Relaxed structures: P63/mmc WS2(0001) on P-3m1 SrMg2Bi2(0001)

7 cells of WS2(0001) on 3 of SrMg2Bi2(0001), with [5-4-10] along [1-100]; the film is strained by −0.9% and −0.9% in the plane and +1.0% along its normal. The learned potential PET-MAD placed the film on the substrate, for up to three pairs of terminations. DFT then relaxed up to 6 Å on each side of the interface, with the rest of the substrate held and the rest of the film rigid, and the same atoms of each slab alone.

The interface (18 Bi, 18 Mg, 56 S, 9 Sr and 28 W atoms), relaxed in r2SCAN+rVV10:
129
Lattice="0 8.3066 0 -7.1937 -4.1533 0 0 0 60.48" pbc="T T F"
Mg -4.798 -2.765 7.304
Mg -2.4 1.388 7.304
Mg -0.003 5.541 7.304
Bi -2.398 -1.383 7.876
Bi -4.796 2.771 7.876
Bi 0 2.771 7.876
Sr -7.19 -4.151 10.004
Sr -4.792 0.002 10.004
Sr -2.394 4.156 10.004
Bi -4.796 -2.769 12.034
Bi -2.398 1.384 12.034
Bi 0 5.538 12.034
Mg -2.398 -1.384 12.995
Mg -4.796 2.769 12.995
Mg 0 2.769 12.995
Mg -4.796 -2.769 14.985
Mg -2.398 1.384 14.985
Mg 0 5.538 14.985
Bi -2.398 -1.384 15.945
Bi -4.796 2.769 15.945
Bi 0 2.769 15.945
Sr -4.796 0 17.959
Sr 0 0 17.959
Sr -2.398 4.153 17.959
Bi -4.796 -2.769 19.973
Bi -2.398 1.384 19.973
Bi 0 5.538 19.973
Mg -2.398 -1.384 20.934
Mg -4.796 2.769 20.934
Mg 0 2.769 20.934
Mg -4.796 -2.769 22.924
Mg -2.398 1.384 22.924
Mg 0 5.538 22.924
Bi -2.398 -1.384 23.884
Bi -4.796 2.769 23.884
Bi 0 2.769 23.884
Sr -4.782 0.003 25.88
Sr -0.004 0.012 25.88
Sr -2.399 4.148 25.883
Bi -7.182 1.384 27.876
Bi -4.788 -2.758 27.975
Bi -2.399 1.397 27.982
Mg -7.188 -1.35 28.723
Mg -4.832 2.768 28.729
Mg -2.337 6.909 28.71
S -6.695 -0.167 31.407
S -3.612 0.44 31.412
S -0.524 1.061 31.402
S -5.647 2.83 31.401
S -2.594 3.418 31.399
S -1.583 6.391 31.402
S -4.641 -2.511 31.453
W -6.348 -1.93 33.016
W -3.283 -1.328 33.017
W -5.323 1.036 32.981
W -2.245 1.637 32.981
W -4.292 4.021 33.005
W -1.219 4.6 32.975
W -0.19 7.577 32.967
S -5.676 2.821 34.549
S -4.64 -2.519 34.6
S -6.701 -0.135 34.562
S -3.617 0.464 34.571
S -0.538 1.032 34.563
S -2.575 3.416 34.562
S -1.546 6.384 34.553
S -6.351 -1.923 37.692
S -3.268 -1.33 37.692
S -5.324 1.043 37.692
S -2.24 1.637 37.692
S -4.296 4.01 37.692
S -1.213 4.603 37.692
S -0.185 7.57 37.692
W -4.638 -2.517 39.264
W -6.694 -0.144 39.264
W -3.611 0.449 39.264
W -0.528 1.043 39.264
W -5.666 2.822 39.264
W -2.583 3.416 39.264
W -1.555 6.383 39.264
S -6.351 -1.924 40.835
S -3.268 -1.33 40.835
S -5.324 1.043 40.835
S -2.241 1.636 40.835
S -4.296 4.01 40.835
S -1.213 4.603 40.835
S -0.185 7.57 40.835
S -4.636 -2.518 43.965
S -6.692 -0.145 43.965
S -3.609 0.448 43.965
S -0.526 1.042 43.965
S -5.664 2.822 43.965
S -2.581 3.415 43.965
S -1.553 6.382 43.965
W -6.348 -1.924 45.536
W -3.265 -1.331 45.536
W -5.321 1.043 45.536
W -2.238 1.636 45.536
W -4.293 4.009 45.536
W -1.21 4.603 45.536
W -0.182 7.569 45.536
S -4.636 -2.518 47.107
S -6.692 -0.145 47.107
S -3.609 0.449 47.107
S -0.526 1.042 47.107
S -5.664 2.822 47.107
S -2.581 3.415 47.107
S -1.554 6.382 47.107
S -6.348 -1.923 50.16
S -3.265 -1.329 50.16
S -5.32 1.044 50.16
S -2.237 1.637 50.16
S -4.292 4.011 50.16
S -1.209 4.604 50.16
S -0.182 7.571 50.16
W -4.634 -2.517 51.731
W -6.689 -0.143 51.731
W -3.606 0.45 51.731
W -0.523 1.043 51.731
W -5.661 2.823 51.731
W -2.578 3.416 51.731
W -1.551 6.383 51.731
S -6.348 -1.924 53.301
S -3.265 -1.331 53.301
S -5.32 1.042 53.301
S -2.237 1.636 53.301
S -4.292 4.009 53.301
S -1.209 4.602 53.301
S -0.182 7.569 53.301

The strained slab of P63/mmc WS2(0001) alone (56 S and 28 W atoms), relaxed in r2SCAN+rVV10:
84
Lattice="0 8.3066 0 -7.1937 -4.1533 0 0 0 35.84" pbc="T T F"
S -4.635 -2.514 6.991
S -6.69 -0.141 6.991
S -3.607 0.452 6.991
S -0.524 1.046 6.991
S -5.662 2.825 6.991
S -2.579 3.419 6.991
S -1.552 6.385 6.991
W -6.348 -1.922 8.564
W -3.265 -1.328 8.564
W -5.32 1.045 8.564
W -2.237 1.638 8.564
W -4.293 4.012 8.564
W -1.209 4.605 8.564
W -0.182 7.572 8.564
S -4.634 -2.514 10.138
S -6.689 -0.141 10.138
S -3.607 0.452 10.138
S -0.523 1.046 10.138
S -5.662 2.826 10.138
S -2.579 3.419 10.138
S -1.551 6.386 10.138
S -6.344 -1.916 13.213
S -3.261 -1.323 13.213
S -5.316 1.051 13.213
S -2.233 1.644 13.213
S -4.289 4.017 13.213
S -1.206 4.611 13.213
S -0.178 7.577 13.213
W -4.631 -2.51 14.784
W -6.687 -0.137 14.784
W -3.604 0.456 14.784
W -0.521 1.05 14.784
W -5.659 2.83 14.784
W -2.576 3.423 14.784
W -1.548 6.39 14.784
S -6.344 -1.916 16.356
S -3.261 -1.323 16.356
S -5.317 1.05 16.356
S -2.234 1.644 16.356
S -4.289 4.017 16.356
S -1.206 4.61 16.356
S -0.178 7.577 16.356
S -4.629 -2.511 19.486
S -6.685 -0.138 19.486
S -3.602 0.456 19.486
S -0.519 1.049 19.486
S -5.657 2.829 19.486
S -2.574 3.422 19.486
S -1.546 6.389 19.486
W -6.341 -1.917 21.057
W -3.258 -1.323 21.057
W -5.314 1.05 21.057
W -2.231 1.643 21.057
W -4.286 4.016 21.057
W -1.203 4.61 21.057
W -0.175 7.576 21.057
S -4.63 -2.511 22.628
S -6.685 -0.137 22.628
S -3.602 0.456 22.628
S -0.519 1.049 22.628
S -5.657 2.829 22.628
S -2.574 3.422 22.628
S -1.546 6.389 22.628
S -6.341 -1.915 25.681
S -3.258 -1.322 25.681
S -5.313 1.051 25.681
S -2.23 1.644 25.681
S -4.285 4.018 25.681
S -1.202 4.611 25.681
S -0.175 7.578 25.681
W -4.627 -2.51 27.252
W -6.682 -0.136 27.252
W -3.599 0.457 27.252
W -0.516 1.05 27.252
W -5.654 2.83 27.252
W -2.571 3.424 27.252
W -1.544 6.39 27.252
S -6.341 -1.917 28.822
S -3.258 -1.324 28.822
S -5.313 1.05 28.822
S -2.23 1.643 28.822
S -4.285 4.016 28.822
S -1.202 4.609 28.822
S -0.175 7.576 28.822
